Relaxed structures from a DFT study of these cases:
- HfCl4 adsorbed on a full inhibitor layer of pyrrole (bound by pyrrole + OH* → C4H4N* + H2O; 3.3 per nm²) on amorphous HfO2 with 6.7 OH per nm²
- the reaction [C4H4N]* + HfCl4 → Cl* + [C4H4N]HfCl3 at a full inhibitor layer of pyrrole (bound by pyrrole + OH* → C4H4N* + H2O; 3.3 per nm²) on amorphous HfO2 with 6.7 OH per nm²
- the reaction O-H* + HfCl4 → O-HfCl3* + HCl at a full inhibitor layer of pyrrole (bound by pyrrole + OH* → C4H4N* + H2O; 3.3 per nm²) on amorphous HfO2 with 6.7 OH per nm²
- HfCl4 adsorbed on a full inhibitor layer of pyrrole (bound by pyrrole + OH* → C4H4N* + H2O; 3.3 per nm²), less one molecule per cell, on amorphous HfO2 with 6.7 OH per nm²
- the reaction [C4H4N]* + HfCl4 → Cl* + [C4H4N]HfCl3 at a full inhibitor layer of pyrrole (bound by pyrrole + OH* → C4H4N* + H2O; 3.3 per nm²), less one molecule per cell, on amorphous HfO2 with 6.7 OH per nm²
- the reaction O-H* + HfCl4 → O-HfCl3* + HCl at a full inhibitor layer of pyrrole (bound by pyrrole + OH* → C4H4N* + H2O; 3.3 per nm²), less one molecule per cell, on amorphous HfO2 with 6.7 OH per nm²

They can include metastable forms and reference structures, such as a clean host or a free molecule. Learned potentials proposed many of the starting structures, and made any amorphous part.

A slab (C16Cl4H26Hf29N4O59), relaxed in r2SCAN+rVV10 with the first 49 atoms held:
138
Lattice="11.0452 0 0 -0.3012 10.8186 0 0 0 30" pbc="T T F"
H 3.936 6.808 6
O 4.147 7.473 6.655
H 0.503 1.544 7.021
H 2.618 3.776 7.005
O 1.034 0.885 7.479
O 1.971 3.436 7.627
H 6.892 8.544 7.691
O 1.544 9.102 7.87
O 9.528 8.735 8.066
Hf 3.057 7.979 8.209
H 4.377 10.627 8.22
O 2.018 6.307 8.3
O 4.565 9.685 8.312
O 6.901 8.257 8.61
Hf -0.088 9.996 8.559
O 10.165 4.413 8.75
Hf 2.333 1.742 8.914
O 4.261 1.958 8.916
Hf 1.026 4.792 8.981
H 6.879 6.044 8.958
O 9.872 0.572 9.287
O 6.962 5.309 9.578
O 7.571 2.533 9.751
Hf 8.725 8.243 9.782
O 1.72 0.124 9.932
Hf 5.617 9.168 10.042
O 1.548 3.061 10.13
Hf 8.717 4.309 10.109
O 3.958 7.954 10.117
Hf 5.618 2.347 10.356
O 9.403 6.454 10.389
O 10.53 9.066 10.431
O 5.564 0.263 10.567
Hf 8.797 1.012 10.78
O 7.66 9.826 10.836
O 0.983 5.385 10.872
O 5.046 4.194 10.951
O 6.887 7.56 10.973
O 9.74 2.813 11.216
Hf 6.206 5.764 11.69
O 1.466 8.172 11.661
Hf 0.733 10.249 11.7
Hf -0.152 6.857 11.828
Hf 0.517 3.438 11.92
O 7.726 4.499 11.956
O 4.279 2.079 12.061
O 6.846 1.814 12.203
Hf 3.387 7.977 12.179
O 5.192 9.052 12.168
O 9.989 0.185 12.246
O 1.021 1.5 12.343
O 4.181 6.15 12.368
O 10.274 5.043 12.582
O 2.834 10.201 12.598
Hf 5.101 0.292 12.69
Hf 4.036 3.97 12.774
O 9.39 8.125 12.79
Hf 7.347 8.674 12.775
O 2.052 4.13 13.149
O 6.776 6.846 13.453
Hf 7.414 3.178 13.572
O 5.781 4.335 13.599
O 6.632 10.427 13.565
O 0.459 9.926 13.718
O 0.419 6.843 13.875
Hf 10.772 1.081 13.969
O -0.05 3.159 14.164
O 8.843 1.783 14.282
O 3.009 8.116 14.275
O 3.817 2.837 14.556
Hf 10.271 5.14 14.565
O 4.415 0.208 14.73
O 8.278 4.765 14.711
Hf 10.133 8.62 14.719
Hf 2.226 10.096 14.794
O 7.889 8.675 14.934
Hf 1.878 3.345 15.049
O 1.547 1.257 15.051
Hf 7.911 0.192 15.17
O 6.544 1.916 15.166
H 5.044 6.425 15.171
O 3.253 5.269 15.331
O 9.602 10.529 15.325
Hf 7.545 6.576 15.372
Hf 1.855 6.852 15.382
O 9.573 6.844 15.536
O 0.798 4.993 15.814
O 0.907 8.621 15.822
Hf 4.743 1.853 15.952
O 5.531 6.351 16.012
H 8.271 3.631 16.796
O 2.971 3.128 16.905
N 2.563 10.582 16.982
Hf 4.08 5.17 17.122
O 5.426 3.572 17.157
N 6.933 10.729 17.177
H 6.371 3.758 17.329
O 2.717 6.8 17.284
H 6.454 8.641 17.3
N 7.98 5.677 17.369
H 4.663 10.494 17.423
H 0.514 10.775 17.46
C 4.031 0.195 17.625
C 8.354 4.363 17.589
H 2.632 2.677 17.699
C 1.835 0.137 17.769
C 6.665 9.549 17.844
H 7.603 1.906 17.89
H 2.653 7.439 18.017
C 7.351 0.889 18.15
C 8.369 6.369 18.482
H 8.183 7.429 18.573
C 3.684 0.791 18.847
C 8.948 4.234 18.835
C 2.287 0.788 18.921
H 1.075 5.454 18.925
Cl 5.25 6.454 19.03
N 3.037 4.609 19.14
C 6.613 9.774 19.201
H 9.326 3.319 19.268
C 7.171 0.334 19.397
C 8.96 5.525 19.406
H 4.391 1.127 19.589
C 1.757 4.902 19.556
H 1.67 1.157 19.727
Cl 2.631 8.244 19.998
H 6.401 9.035 19.958
H 4.663 3.557 20.051
C 3.64 3.886 20.149
H 7.225 0.859 20.339
H 9.321 5.812 20.382
C 1.557 4.401 20.842
Hf 3.432 6.208 20.973
C 2.758 3.75 21.222
H 0.67 4.525 21.441
H 2.969 3.277 22.168
Cl 5.393 6.019 22.247
Cl 2.179 6.687 22.917

A slab (C12ClH22Hf28N3O59), relaxed in r2SCAN+rVV10 with the first 49 atoms held:
125
Lattice="11.0452 0 0 -0.3012 10.8186 0 0 0 30" pbc="T T F"
H 3.936 6.808 6
O 4.147 7.473 6.655
H 0.503 1.544 7.021
H 2.618 3.776 7.005
O 1.034 0.885 7.479
O 1.971 3.436 7.627
H 6.892 8.544 7.691
O 1.544 9.102 7.87
O 9.528 8.735 8.066
Hf 3.057 7.979 8.209
H 4.377 10.627 8.22
O 2.018 6.307 8.3
O 4.565 9.685 8.312
O 6.901 8.257 8.61
Hf -0.088 9.996 8.559
O 10.165 4.413 8.75
Hf 2.333 1.742 8.914
O 4.261 1.958 8.916
Hf 1.026 4.792 8.981
H 6.879 6.044 8.958
O 9.872 0.572 9.287
O 6.962 5.309 9.578
O 7.571 2.533 9.751
Hf 8.725 8.243 9.782
O 1.72 0.124 9.932
Hf 5.617 9.168 10.042
O 1.548 3.061 10.13
Hf 8.717 4.309 10.109
O 3.958 7.954 10.117
Hf 5.618 2.347 10.356
O 9.403 6.454 10.389
O 10.53 9.066 10.431
O 5.564 0.263 10.567
Hf 8.797 1.012 10.78
O 7.66 9.826 10.836
O 0.983 5.385 10.872
O 5.046 4.194 10.951
O 6.887 7.56 10.973
O 9.74 2.813 11.216
Hf 6.206 5.764 11.69
O 1.466 8.172 11.661
Hf 0.733 10.249 11.7
Hf -0.152 6.857 11.828
Hf 0.517 3.438 11.92
O 7.726 4.499 11.956
O 4.279 2.079 12.061
O 6.846 1.814 12.203
Hf 3.387 7.977 12.179
O 5.192 9.052 12.168
O 10 0.185 12.241
O 1.028 1.505 12.351
O 4.186 6.151 12.378
O 10.27 5.044 12.595
O 2.832 10.195 12.594
Hf 5.11 0.294 12.687
Hf 4.029 3.968 12.774
O 9.392 8.12 12.798
Hf 7.357 8.695 12.756
O 2.041 4.136 13.158
O 6.785 6.859 13.419
Hf 7.417 3.175 13.574
O 5.783 4.332 13.593
O 6.638 10.429 13.554
O 0.463 9.913 13.722
O 0.388 6.854 13.905
Hf 10.797 1.079 13.979
O -0.042 3.164 14.196
O 8.862 1.78 14.263
O 2.987 8.101 14.261
O 3.794 2.822 14.53
Hf 10.253 5.144 14.58
O 4.418 0.202 14.703
Hf 10.132 8.596 14.741
O 8.264 4.732 14.824
Hf 2.232 10.096 14.792
O 7.883 8.684 14.926
H 4.926 6.55 14.972
O 1.564 1.249 15.074
O 6.546 1.883 15.115
Hf 1.887 3.37 15.078
Hf 7.937 0.204 15.157
O 3.213 5.24 15.337
Hf 7.48 6.615 15.327
O 9.618 10.52 15.314
Hf 1.862 6.856 15.407
O 9.519 6.824 15.605
O 0.769 5.012 15.846
O 5.428 6.473 15.798
O 0.895 8.612 15.848
Hf 4.741 1.851 15.918
O 3.078 3.116 16.907
O 5.546 3.632 16.884
H 6.495 3.811 16.861
N 2.669 10.522 16.974
Hf 4.192 5.196 17.072
N 7.416 0.057 17.222
O 2.958 6.983 17.194
H 4.799 10.469 17.302
N 7.318 6.106 17.483
H 7.096 8.755 17.532
C 4.164 0.138 17.567
H 9.118 4.99 17.627
H 0.646 10.702 17.552
C 1.98 0.061 17.819
H 7.509 2.139 17.755
H 2.768 2.813 17.775
H 2.708 7.447 17.996
C 7.098 9.73 17.992
C 7.438 1.121 18.108
C 8.186 5.264 18.101
C 6.219 6.23 18.342
H 5.57 7.098 18.25
C 3.875 0.727 18.808
C 2.484 0.7 18.954
Cl 3.24 4.865 19.302
C 7.697 4.855 19.338
C 7.093 10.057 19.329
C 7.431 0.653 19.403
H 4.609 1.105 19.504
C 6.467 5.497 19.507
H 1.907 1.086 19.78
H 8.186 4.181 20.023
H 7.074 9.36 20.152
H 7.448 1.259 20.297
H 5.811 5.437 20.359

A molecule (C4Cl3H4HfN), relaxed in r2SCAN+rVV10:
13
C4Cl3H4HfN
C -0.498 -1.273 0.457
C -1.412 -0.226 0.184
C -1.011 0.329 -1.039
N 0.123 -0.287 -1.511
C 0.404 -1.292 -0.615
H -0.488 -1.909 1.329
H -2.234 0.091 0.806
H -1.446 1.157 -1.577
H 1.255 -1.937 -0.768
Hf 0.906 0.882 0.35
Cl 3.155 0.297 0.234
Cl 0.75 3.049 -0.481
Cl 0.497 1.119 2.633

A slab (C12H23Hf28N3O60), relaxed in r2SCAN+rVV10 with the first 49 atoms held:
126
Lattice="11.0452 0 0 -0.3012 10.8186 0 0 0 30" pbc="T T F"
H 3.936 6.808 6
O 4.147 7.473 6.655
H 0.503 1.544 7.021
H 2.618 3.776 7.005
O 1.034 0.885 7.479
O 1.971 3.436 7.627
H 6.892 8.544 7.691
O 1.544 9.102 7.87
O 9.528 8.735 8.066
Hf 3.057 7.979 8.209
H 4.377 10.627 8.22
O 2.018 6.307 8.3
O 4.565 9.685 8.312
O 6.901 8.257 8.61
Hf -0.088 9.996 8.559
O 10.165 4.413 8.75
Hf 2.333 1.742 8.914
O 4.261 1.958 8.916
Hf 1.026 4.792 8.981
H 6.879 6.044 8.958
O 9.872 0.572 9.287
O 6.962 5.309 9.578
O 7.571 2.533 9.751
Hf 8.725 8.243 9.782
O 1.72 0.124 9.932
Hf 5.617 9.168 10.042
O 1.548 3.061 10.13
Hf 8.717 4.309 10.109
O 3.958 7.954 10.117
Hf 5.618 2.347 10.356
O 9.403 6.454 10.389
O 10.53 9.066 10.431
O 5.564 0.263 10.567
Hf 8.797 1.012 10.78
O 7.66 9.826 10.836
O 0.983 5.385 10.872
O 5.046 4.194 10.951
O 6.887 7.56 10.973
O 9.74 2.813 11.216
Hf 6.206 5.764 11.69
O 1.466 8.172 11.661
Hf 0.733 10.249 11.7
Hf -0.152 6.857 11.828
Hf 0.517 3.438 11.92
O 7.726 4.499 11.956
O 4.279 2.079 12.061
O 6.846 1.814 12.203
Hf 3.387 7.977 12.179
O 5.192 9.052 12.168
O 9.978 0.183 12.25
O 1.013 1.501 12.347
O 4.188 6.153 12.367
O 10.272 5.036 12.599
O 2.822 10.186 12.591
Hf 5.099 0.297 12.688
Hf 7.375 8.723 12.735
Hf 4.02 3.976 12.782
O 9.401 8.122 12.785
O 2.039 4.148 13.176
O 6.847 6.857 13.381
Hf 7.398 3.174 13.589
O 5.774 4.361 13.621
O 6.626 10.438 13.559
O 0.446 9.894 13.71
O 0.382 6.847 13.911
Hf 10.786 1.078 13.98
O -0.029 3.157 14.231
O 8.848 1.79 14.27
O 3.025 8.076 14.27
O 3.777 2.821 14.525
Hf 10.255 5.132 14.581
O 4.397 0.2 14.692
Hf 10.137 8.599 14.734
O 8.267 4.733 14.803
Hf 2.212 10.09 14.782
O 7.904 8.71 14.893
O 1.555 1.196 15.05
H 4.795 7.522 15.003
Hf 1.905 3.35 15.136
Hf 7.923 0.215 15.16
O 6.521 1.9 15.156
Hf 7.475 6.655 15.262
O 9.613 10.526 15.317
O 3.285 5.247 15.432
Hf 1.872 6.813 15.417
O 9.483 6.827 15.609
O 5.404 7.168 15.677
O 0.787 5.023 15.846
O 0.895 8.587 15.833
Hf 4.666 1.837 15.942
H 6.328 3.751 16.672
O 5.373 3.693 16.794
O 2.909 2.769 16.917
Hf 4.607 5.666 16.878
N 2.689 10.413 16.96
O 6.791 5.932 17.109
N 7.404 0.03 17.227
O 2.967 7.036 17.19
H 4.829 10.381 17.176
C 3.898 10.805 17.54
H 2.519 2.263 17.647
H 7.007 8.737 17.575
H 0.686 10.525 17.625
H 7.54 2.118 17.712
H 7.244 5.581 17.881
H 2.826 7.679 17.89
C 1.725 10.694 17.866
C 7.09 9.718 18.017
C 7.471 1.109 18.093
C 3.96 0.473 18.831
C 2.573 0.426 19.028
N 4.571 5.593 19.005
H 4.514 7.724 19.331
C 7.139 10.069 19.347
C 7.503 0.665 19.397
H 4.946 3.535 19.445
H 4.721 0.791 19.528
C 4.729 6.749 19.748
C 4.979 4.55 19.811
H 2.027 0.737 19.905
H 7.125 9.385 20.182
H 7.565 1.285 20.278
C 5.369 5.032 21.041
C 5.216 6.441 20.999
H 5.426 7.143 21.79
H 5.707 4.441 21.878

A slab (C12H23Hf28N3O60), relaxed in r2SCAN+rVV10 with the first 49 atoms held:
126
Lattice="11.0452 0 0 -0.3012 10.8186 0 0 0 30" pbc="T T F"
H 3.936 6.808 6
O 4.147 7.473 6.655
H 0.503 1.544 7.021
H 2.618 3.776 7.005
O 1.034 0.885 7.479
O 1.971 3.436 7.627
H 6.892 8.544 7.691
O 1.544 9.102 7.87
O 9.528 8.735 8.066
Hf 3.057 7.979 8.209
H 4.377 10.627 8.22
O 2.018 6.307 8.3
O 4.565 9.685 8.312
O 6.901 8.257 8.61
Hf -0.088 9.996 8.559
O 10.165 4.413 8.75
Hf 2.333 1.742 8.914
O 4.261 1.958 8.916
Hf 1.026 4.792 8.981
H 6.879 6.044 8.958
O 9.872 0.572 9.287
O 6.962 5.309 9.578
O 7.571 2.533 9.751
Hf 8.725 8.243 9.782
O 1.72 0.124 9.932
Hf 5.617 9.168 10.042
O 1.548 3.061 10.13
Hf 8.717 4.309 10.109
O 3.958 7.954 10.117
Hf 5.618 2.347 10.356
O 9.403 6.454 10.389
O 10.53 9.066 10.431
O 5.564 0.263 10.567
Hf 8.797 1.012 10.78
O 7.66 9.826 10.836
O 0.983 5.385 10.872
O 5.046 4.194 10.951
O 6.887 7.56 10.973
O 9.74 2.813 11.216
Hf 6.206 5.764 11.69
O 1.466 8.172 11.661
Hf 0.733 10.249 11.7
Hf -0.152 6.857 11.828
Hf 0.517 3.438 11.92
O 7.726 4.499 11.956
O 4.279 2.079 12.061
O 6.846 1.814 12.203
Hf 3.387 7.977 12.179
O 5.192 9.052 12.168
O 9.969 0.175 12.251
O 1.005 1.496 12.339
O 4.181 6.148 12.361
O 10.278 5.034 12.597
O 2.821 10.187 12.591
Hf 5.101 0.3 12.693
Hf 7.373 8.729 12.732
Hf 4.023 3.977 12.786
O 9.395 8.11 12.785
O 2.047 4.132 13.176
O 6.825 6.867 13.383
Hf 7.39 3.175 13.601
O 5.775 4.378 13.63
O 6.621 10.439 13.559
O 0.44 9.881 13.703
O 0.392 6.843 13.906
Hf 10.778 1.07 13.972
O -0.03 3.148 14.234
O 8.844 1.788 14.272
O 3.035 8.082 14.272
O 3.802 2.844 14.559
Hf 10.27 5.13 14.579
O 4.388 0.194 14.702
Hf 10.134 8.595 14.73
O 8.288 4.73 14.78
Hf 2.212 10.085 14.776
O 7.908 8.719 14.89
O 1.552 1.174 15.019
O 6.497 1.902 15.132
Hf 1.9 3.32 15.142
Hf 7.926 0.216 15.158
Hf 7.474 6.647 15.243
H 4.869 7.73 15.197
O 9.615 10.525 15.321
O 3.322 5.252 15.448
Hf 1.887 6.817 15.409
O 9.482 6.824 15.601
O 0.811 5.019 15.841
O 5.472 7.268 15.804
O 0.893 8.572 15.829
Hf 4.672 1.829 15.964
O 2.795 2.652 16.899
Hf 4.623 5.674 16.877
O 6.793 5.721 16.998
N 2.695 10.351 16.965
O 5.243 3.61 17.058
N 7.408 0.098 17.23
H 7.159 4.857 17.211
O 2.993 7.058 17.176
H 4.834 10.383 17.214
H 2.386 2.116 17.594
H 7.329 2.208 17.604
H 0.681 10.403 17.609
C 3.886 10.787 17.557
H 7.223 8.826 17.673
H 2.959 7.808 17.778
C 1.713 10.605 17.86
C 7.349 1.22 18.042
H 5.219 3.453 18.019
C 7.185 9.829 18.072
C 3.914 0.454 18.843
C 2.529 0.363 19.023
H 2.292 5.307 18.979
N 4.425 5.509 19.004
C 7.389 0.84 19.366
C 3.217 4.988 19.434
C 7.167 10.245 19.385
H 4.65 0.811 19.547
H 6.441 5.171 19.644
C 5.403 4.903 19.771
H 1.961 0.665 19.889
H 7.361 1.503 20.217
H 7.199 9.607 20.254
C 3.426 4.08 20.448
C 4.826 4.025 20.665
H 2.664 3.536 20.984
H 5.345 3.443 21.412

A slab (C12Cl4H23Hf29N3O60), relaxed in r2SCAN+rVV10 with the first 49 atoms held:
131
Lattice="11.0452 0 0 -0.3012 10.8186 0 0 0 30" pbc="T T F"
H 3.936 6.808 6
O 4.147 7.473 6.655
H 0.503 1.544 7.021
H 2.618 3.776 7.005
O 1.034 0.885 7.479
O 1.971 3.436 7.627
H 6.892 8.544 7.691
O 1.544 9.102 7.87
O 9.528 8.735 8.066
Hf 3.057 7.979 8.209
H 4.377 10.627 8.22
O 2.018 6.307 8.3
O 4.565 9.685 8.312
O 6.901 8.257 8.61
Hf -0.088 9.996 8.559
O 10.165 4.413 8.75
Hf 2.333 1.742 8.914
O 4.261 1.958 8.916
Hf 1.026 4.792 8.981
H 6.879 6.044 8.958
O 9.872 0.572 9.287
O 6.962 5.309 9.578
O 7.571 2.533 9.751
Hf 8.725 8.243 9.782
O 1.72 0.124 9.932
Hf 5.617 9.168 10.042
O 1.548 3.061 10.13
Hf 8.717 4.309 10.109
O 3.958 7.954 10.117
Hf 5.618 2.347 10.356
O 9.403 6.454 10.389
O 10.53 9.066 10.431
O 5.564 0.263 10.567
Hf 8.797 1.012 10.78
O 7.66 9.826 10.836
O 0.983 5.385 10.872
O 5.046 4.194 10.951
O 6.887 7.56 10.973
O 9.74 2.813 11.216
Hf 6.206 5.764 11.69
O 1.466 8.172 11.661
Hf 0.733 10.249 11.7
Hf -0.152 6.857 11.828
Hf 0.517 3.438 11.92
O 7.726 4.499 11.956
O 4.279 2.079 12.061
O 6.846 1.814 12.203
Hf 3.387 7.977 12.179
O 5.192 9.052 12.168
O 9.983 0.175 12.248
O 1.01 1.498 12.34
O 4.182 6.142 12.367
O 10.286 5.029 12.597
O 2.833 10.197 12.582
Hf 5.092 0.287 12.683
Hf 7.374 8.742 12.73
Hf 4.033 3.961 12.809
O 9.399 8.108 12.779
O 2.067 4.119 13.182
O 6.796 6.888 13.371
Hf 7.422 3.173 13.562
O 5.779 4.346 13.64
O 6.625 10.461 13.552
O 0.451 9.902 13.708
O 0.387 6.824 13.918
Hf 10.805 1.081 13.979
O 8.866 1.775 14.214
O 0.002 3.167 14.243
O 3.028 8.103 14.264
O 8.271 4.79 14.611
Hf 10.239 5.114 14.587
O 4.43 0.179 14.72
O 3.833 2.817 14.722
Hf 10.132 8.586 14.728
Hf 2.217 10.107 14.793
O 7.912 8.741 14.865
O 1.609 1.206 15.023
Hf 7.969 0.192 15.146
O 6.596 1.951 15.186
Hf 1.925 3.311 15.18
Hf 7.453 6.61 15.207
H 4.918 7.773 15.322
O 9.643 10.53 15.331
Hf 1.893 6.864 15.415
O 3.236 5.247 15.461
O 9.448 6.822 15.595
O 5.512 7.215 15.847
O 0.88 8.593 15.814
Hf 4.85 1.741 16.004
O 0.717 5.105 15.968
O 6.694 5.356 16.707
H 7.16 4.538 16.914
Hf 4.606 5.628 16.903
N 2.6 10.36 16.959
N 7.242 0.043 17.145
Cl 9.414 3.465 17.062
O 3.081 7.117 17.106
O 1.88 3.165 17.203
O 4.754 3.491 17.285
H 4.695 10.383 17.365
H 7.012 8.742 17.453
C 4.052 0.068 17.584
H 0.579 10.239 17.56
H 7.146 2.121 17.698
H 3.075 7.851 17.729
C 1.588 10.502 17.838
C 6.925 9.714 17.913
C 7.039 1.1 18.028
Hf 0.474 4.192 17.961
H 4.475 3.308 18.201
Cl 0.562 6.389 18.837
C 3.695 0.442 18.901
C 2.334 0.227 19.044
N 4.831 6.091 18.965
H 6.754 5.135 19.179
C 6.729 10.026 19.239
C 6.924 0.615 19.313
H 3.084 7.169 19.612
H 4.378 0.802 19.65
C 5.976 5.708 19.658
H 1.719 0.438 19.904
C 4.069 6.815 19.867
Cl 0.197 3.027 20.025
H 6.649 9.315 20.047
H 6.786 1.212 20.202
H 2.478 2.998 20.356
Cl 3.686 3.453 20.49
C 5.932 6.185 20.944
C 4.711 6.897 21.076
H 6.692 6.043 21.697
H 4.339 7.395 21.957

A slab (C12Cl3H22Hf29N3O60), relaxed in r2SCAN+rVV10 with the first 49 atoms held:
129
Lattice="11.0452 0 0 -0.3012 10.8186 0 0 0 30" pbc="T T F"
H 3.936 6.808 6
O 4.147 7.473 6.655
H 0.503 1.544 7.021
H 2.618 3.776 7.005
O 1.034 0.885 7.479
O 1.971 3.436 7.627
H 6.892 8.544 7.691
O 1.544 9.102 7.87
O 9.528 8.735 8.066
Hf 3.057 7.979 8.209
H 4.377 10.627 8.22
O 2.018 6.307 8.3
O 4.565 9.685 8.312
O 6.901 8.257 8.61
Hf -0.088 9.996 8.559
O 10.165 4.413 8.75
Hf 2.333 1.742 8.914
O 4.261 1.958 8.916
Hf 1.026 4.792 8.981
H 6.879 6.044 8.958
O 9.872 0.572 9.287
O 6.962 5.309 9.578
O 7.571 2.533 9.751
Hf 8.725 8.243 9.782
O 1.72 0.124 9.932
Hf 5.617 9.168 10.042
O 1.548 3.061 10.13
Hf 8.717 4.309 10.109
O 3.958 7.954 10.117
Hf 5.618 2.347 10.356
O 9.403 6.454 10.389
O 10.53 9.066 10.431
O 5.564 0.263 10.567
Hf 8.797 1.012 10.78
O 7.66 9.826 10.836
O 0.983 5.385 10.872
O 5.046 4.194 10.951
O 6.887 7.56 10.973
O 9.74 2.813 11.216
Hf 6.206 5.764 11.69
O 1.466 8.172 11.661
Hf 0.733 10.249 11.7
Hf -0.152 6.857 11.828
Hf 0.517 3.438 11.92
O 7.726 4.499 11.956
O 4.279 2.079 12.061
O 6.846 1.814 12.203
Hf 3.387 7.977 12.179
O 5.192 9.052 12.168
O 9.984 0.174 12.247
O 1.012 1.499 12.339
O 4.185 6.143 12.365
O 10.283 5.034 12.605
O 2.831 10.193 12.579
Hf 5.095 0.286 12.677
Hf 7.374 8.735 12.729
Hf 4.029 3.963 12.809
O 9.398 8.112 12.78
O 2.063 4.125 13.175
O 6.795 6.885 13.378
O 6.633 10.456 13.542
Hf 7.423 3.176 13.562
O 5.777 4.343 13.647
O 0.453 9.901 13.707
O 0.389 6.836 13.92
Hf 10.806 1.079 13.976
O 8.87 1.776 14.213
O -0.002 3.164 14.233
O 3.036 8.099 14.271
O 8.258 4.789 14.644
Hf 10.235 5.114 14.594
O 4.434 0.152 14.708
O 3.816 2.807 14.695
Hf 10.135 8.589 14.726
Hf 2.217 10.101 14.799
O 7.912 8.739 14.873
O 1.606 1.199 15.025
Hf 7.969 0.194 15.136
O 6.595 1.926 15.148
Hf 1.912 3.301 15.174
Hf 7.456 6.626 15.222
H 4.902 7.766 15.294
O 9.643 10.529 15.33
O 3.269 5.259 15.432
Hf 1.885 6.871 15.422
O 9.453 6.826 15.589
O 5.497 7.237 15.85
O 0.896 8.609 15.812
O 0.751 5.111 15.926
Hf 4.844 1.731 15.961
O 6.727 5.47 16.823
Hf 4.596 5.623 16.87
H 7.193 4.652 17.033
N 2.604 10.385 16.982
N 7.242 0.075 17.145
Cl 9.499 3.486 17.074
O 1.875 3.187 17.184
O 4.811 3.485 17.167
O 3.06 7.073 17.158
H 4.686 10.452 17.446
H 7.013 8.787 17.512
H 0.565 10.326 17.529
C 4.037 0.151 17.593
H 7.167 2.168 17.63
H 2.974 7.76 17.827
C 1.567 10.616 17.811
C 6.926 9.771 17.945
C 7.054 1.159 17.996
Hf 0.533 4.28 17.984
H 4.88 3.341 18.128
Cl 0.257 6.607 18.551
C 3.636 0.674 18.847
C 2.27 0.472 18.965
N 4.599 5.614 19.017
C 6.945 0.716 19.296
C 6.743 10.126 19.263
H 6.612 4.971 19.377
H 2.503 5.844 19.409
H 4.292 1.13 19.572
C 3.404 5.298 19.648
C 5.575 4.879 19.661
H 1.627 0.796 19.767
Cl 0.18 3.344 20.118
H 6.681 9.448 20.1
H 6.823 1.34 20.168
C 5.012 4.113 20.663
C 3.623 4.384 20.657
H 2.874 3.984 21.321
H 5.544 3.473 21.351

A slab (C12H23Hf28N3O60), relaxed in r2SCAN+rVV10 with the first 49 atoms held:
126
Lattice="11.0452 0 0 -0.3012 10.8186 0 0 0 30" pbc="T T F"
H 3.936 6.808 6
O 4.147 7.473 6.655
H 0.503 1.544 7.021
H 2.618 3.776 7.005
O 1.034 0.885 7.479
O 1.971 3.436 7.627
H 6.892 8.544 7.691
O 1.544 9.102 7.87
O 9.528 8.735 8.066
Hf 3.057 7.979 8.209
H 4.377 10.627 8.22
O 2.018 6.307 8.3
O 4.565 9.685 8.312
O 6.901 8.257 8.61
Hf -0.088 9.996 8.559
O 10.165 4.413 8.75
Hf 2.333 1.742 8.914
O 4.261 1.958 8.916
Hf 1.026 4.792 8.981
H 6.879 6.044 8.958
O 9.872 0.572 9.287
O 6.962 5.309 9.578
O 7.571 2.533 9.751
Hf 8.725 8.243 9.782
O 1.72 0.124 9.932
Hf 5.617 9.168 10.042
O 1.548 3.061 10.13
Hf 8.717 4.309 10.109
O 3.958 7.954 10.117
Hf 5.618 2.347 10.356
O 9.403 6.454 10.389
O 10.53 9.066 10.431
O 5.564 0.263 10.567
Hf 8.797 1.012 10.78
O 7.66 9.826 10.836
O 0.983 5.385 10.872
O 5.046 4.194 10.951
O 6.887 7.56 10.973
O 9.74 2.813 11.216
Hf 6.206 5.764 11.69
O 1.466 8.172 11.661
Hf 0.733 10.249 11.7
Hf -0.152 6.857 11.828
Hf 0.517 3.438 11.92
O 7.726 4.499 11.956
O 4.279 2.079 12.061
O 6.846 1.814 12.203
Hf 3.387 7.977 12.179
O 5.192 9.052 12.168
O 9.971 0.177 12.251
O 1.007 1.497 12.34
O 4.182 6.148 12.361
O 10.278 5.034 12.597
O 2.82 10.185 12.591
Hf 5.103 0.3 12.692
Hf 7.373 8.728 12.733
Hf 4.024 3.976 12.785
O 9.395 8.112 12.783
O 2.049 4.132 13.175
O 6.826 6.866 13.381
Hf 7.39 3.176 13.602
O 5.775 4.377 13.632
O 6.621 10.44 13.559
O 0.44 9.883 13.704
O 0.39 6.846 13.907
Hf 10.781 1.073 13.974
O -0.027 3.15 14.234
O 8.844 1.789 14.272
O 3.031 8.078 14.271
O 3.805 2.841 14.56
Hf 10.268 5.131 14.578
O 4.39 0.192 14.699
Hf 10.132 8.595 14.729
O 8.287 4.731 14.778
Hf 2.211 10.084 14.773
O 7.907 8.719 14.889
O 1.554 1.177 15.023
O 6.496 1.903 15.137
Hf 1.903 3.331 15.143
Hf 7.928 0.215 15.158
Hf 7.473 6.644 15.244
H 4.854 7.708 15.169
O 9.616 10.526 15.32
Hf 1.881 6.82 15.417
O 3.311 5.234 15.455
O 9.48 6.825 15.6
O 0.807 5.023 15.839
O 5.461 7.257 15.781
O 0.89 8.574 15.829
Hf 4.672 1.822 15.961
O 2.781 2.64 16.919
Hf 4.617 5.677 16.874
O 6.79 5.756 17.009
N 2.697 10.357 16.957
O 5.222 3.61 17.066
N 7.413 0.088 17.23
O 3.002 7.07 17.169
H 4.835 10.364 17.188
H 7.189 4.941 17.325
H 2.319 2.003 17.485
H 7.287 2.193 17.612
H 0.686 10.406 17.615
C 3.893 10.765 17.552
H 7.299 8.819 17.665
H 2.915 7.736 17.857
C 1.72 10.597 17.864
C 7.335 1.205 18.046
H 5.126 3.462 18.02
C 7.227 9.818 18.067
C 3.935 0.399 18.853
C 2.55 0.314 19.04
N 4.477 5.497 18.991
H 3.216 3.786 19.263
C 7.4 0.823 19.369
C 7.216 10.23 19.382
H 5.606 7.245 19.513
H 4.681 0.718 19.563
C 3.749 4.597 19.743
H 1.991 0.595 19.919
C 4.977 6.437 19.867
H 7.368 1.481 20.224
H 7.284 9.592 20.249
C 3.799 4.956 21.072
C 4.581 6.135 21.151
H 3.33 4.432 21.89
H 4.838 6.685 22.042
